Relaxed structures from a DFT study of gaseous Ni(EtCp)2; name: bis(ethylcyclopentadienyl)nickel

They can include metastable forms and fragments. An ion may have rearranged or come apart. Learned potentials proposed many of the starting structures.

The cation of Ni(EtCp)2 (14 C, 18 H and 1 Ni atoms, charge +1, doublet), relaxed in ωB97X-D3(BJ):
33
pbc="F F F"
Ni -1.196 0.051 -0.09
C -0.885 1.78 1.102
C 0.288 1.436 0.349
C 1.654 1.182 0.912
C 2.423 2.498 1.102
C -0.045 1.551 -1.055
C -1.414 1.847 -1.155
C -1.944 1.973 0.191
H -0.956 1.794 2.19
H 2.212 0.518 0.235
H 1.558 0.661 1.878
H 1.896 3.169 1.797
H 2.546 3.027 0.144
H 3.424 2.299 1.512
H 0.641 1.371 -1.882
H -1.99 1.951 -2.075
H -2.981 2.196 0.442
C -1.259 -1.684 1.116
C -0.415 -1.885 -0.05
C 1.032 -2.281 -0.007
C 1.796 -2.041 -1.306
C -1.241 -1.755 -1.207
C -2.534 -1.369 -0.773
C -2.553 -1.373 0.676
H -0.919 -1.732 2.151
H 1.515 -1.766 0.838
H 1.059 -3.355 0.25
H 1.75 -0.984 -1.612
H 1.395 -2.649 -2.131
H 2.855 -2.312 -1.185
H -0.912 -1.841 -2.241
H -3.388 -1.149 -1.415
H -3.411 -1.129 1.301

The anion of Ni(EtCp)2 (14 C, 18 H and 1 Ni atoms, charge -1, doublet), relaxed in ωB97X-D3(BJ):
33
pbc="F F F"
Ni -0.495 0.243 -1.039
C -0.558 2.394 -0.262
C 0.748 1.837 -0.46
C 1.757 1.545 0.625
C 2.594 0.289 0.38
C 0.972 1.813 -1.877
C -0.15 2.417 -2.521
C -1.088 2.77 -1.533
H -1.019 2.581 0.711
H 1.218 1.443 1.582
H 2.432 2.415 0.746
H 3.167 0.371 -0.558
H 1.941 -0.594 0.287
H 3.314 0.117 1.2
H 1.885 1.474 -2.371
H -0.285 2.514 -3.601
H -2.081 3.191 -1.71
C -2.01 -1.353 -0.28
C -1.091 -2.033 0.569
C -1.161 -2.077 2.074
C -0.498 -0.865 2.744
C -0.04 -2.521 -0.233
C -0.279 -2.147 -1.583
C -1.531 -1.455 -1.632
H -2.969 -0.93 0.03
H -2.217 -2.133 2.396
H -0.679 -3.002 2.44
H -0.956 0.07 2.385
H 0.572 -0.821 2.486
H -0.588 -0.9 3.846
H 0.849 -3.042 0.138
H 0.336 -2.412 -2.446
H -2.09 -1.197 -2.535
